Relaxed structures: Fm-3m SrTe(100) on F-43m SiGe(110)

6 cells of SrTe(100) on 6 of SiGe(110), with [011] along [1-1-1]; the film is strained by +1.4% and −4.4% in the plane and +0.6% along its normal. The learned potential PET-MAD placed the film on the substrate, for up to three pairs of terminations. DFT then relaxed up to 6 Å on each side of the interface, with the rest of the substrate held and the rest of the film rigid, and the same atoms of each slab alone.

The strained slab of Fm-3m SrTe(100) alone (36 Sr and 36 Te atoms), relaxed in r2SCAN+rVV10:
72
Lattice="7.8213 5.5305 0 -7.8213 11.061 0 0 0 30.24" pbc="T T F"
Te -0.121 1.165 6.722
Te 3.789 3.93 6.721
Te -2.729 4.852 6.72
Te 1.182 7.618 6.721
Te -5.335 8.538 6.721
Te -1.425 11.303 6.721
Sr 0.532 4.39 6.855
Sr 4.441 7.155 6.854
Sr -2.076 8.077 6.855
Sr 1.835 10.842 6.854
Sr -4.684 11.763 6.854
Sr -0.772 14.529 6.855
Sr -0.123 1.162 10.076
Sr 3.787 3.926 10.076
Te 0.528 4.388 10.121
Sr -2.731 4.847 10.075
Te 4.439 7.154 10.121
Sr 1.18 7.614 10.076
Te -2.078 8.075 10.121
Sr -5.338 8.535 10.077
Te 1.832 10.841 10.122
Sr -1.427 11.301 10.075
Te -4.685 11.763 10.122
Te -0.775 14.527 10.122
Te -0.127 1.161 13.439
Te 3.783 3.926 13.439
Sr 0.524 4.387 13.439
Te -2.735 4.848 13.439
Sr 4.435 7.152 13.439
Te 1.176 7.613 13.439
Sr -2.083 8.074 13.439
Te -5.342 8.535 13.439
Sr 1.828 10.839 13.439
Te -1.431 11.3 13.439
Sr -4.69 11.761 13.439
Sr -0.779 14.526 13.439
Sr -0.127 1.161 16.8
Sr 3.783 3.926 16.8
Te 0.524 4.387 16.8
Sr -2.735 4.848 16.8
Te 4.435 7.152 16.8
Sr 1.176 7.613 16.8
Te -2.083 8.074 16.8
Sr -5.342 8.535 16.8
Te 1.828 10.839 16.8
Sr -1.431 11.3 16.8
Te -4.69 11.761 16.8
Te -0.779 14.526 16.8
Te -0.122 1.164 20.117
Te 3.789 3.929 20.117
Te -2.729 4.851 20.117
Te 1.182 7.616 20.117
Te -5.336 8.538 20.117
Te -1.425 11.303 20.117
Sr 0.531 4.39 20.163
Sr 4.442 7.155 20.163
Sr -2.076 8.077 20.163
Sr 1.835 10.842 20.163
Sr -4.683 11.764 20.163
Sr -0.773 14.529 20.163
Sr -0.122 1.164 23.386
Sr 3.789 3.929 23.386
Sr -2.729 4.851 23.386
Sr 1.182 7.616 23.386
Sr -5.336 8.538 23.386
Sr -1.425 11.303 23.386
Te 0.53 4.391 23.52
Te 4.441 7.157 23.52
Te -2.077 8.079 23.52
Te 1.834 10.844 23.52
Te -4.684 11.765 23.52
Te -0.774 14.531 23.52
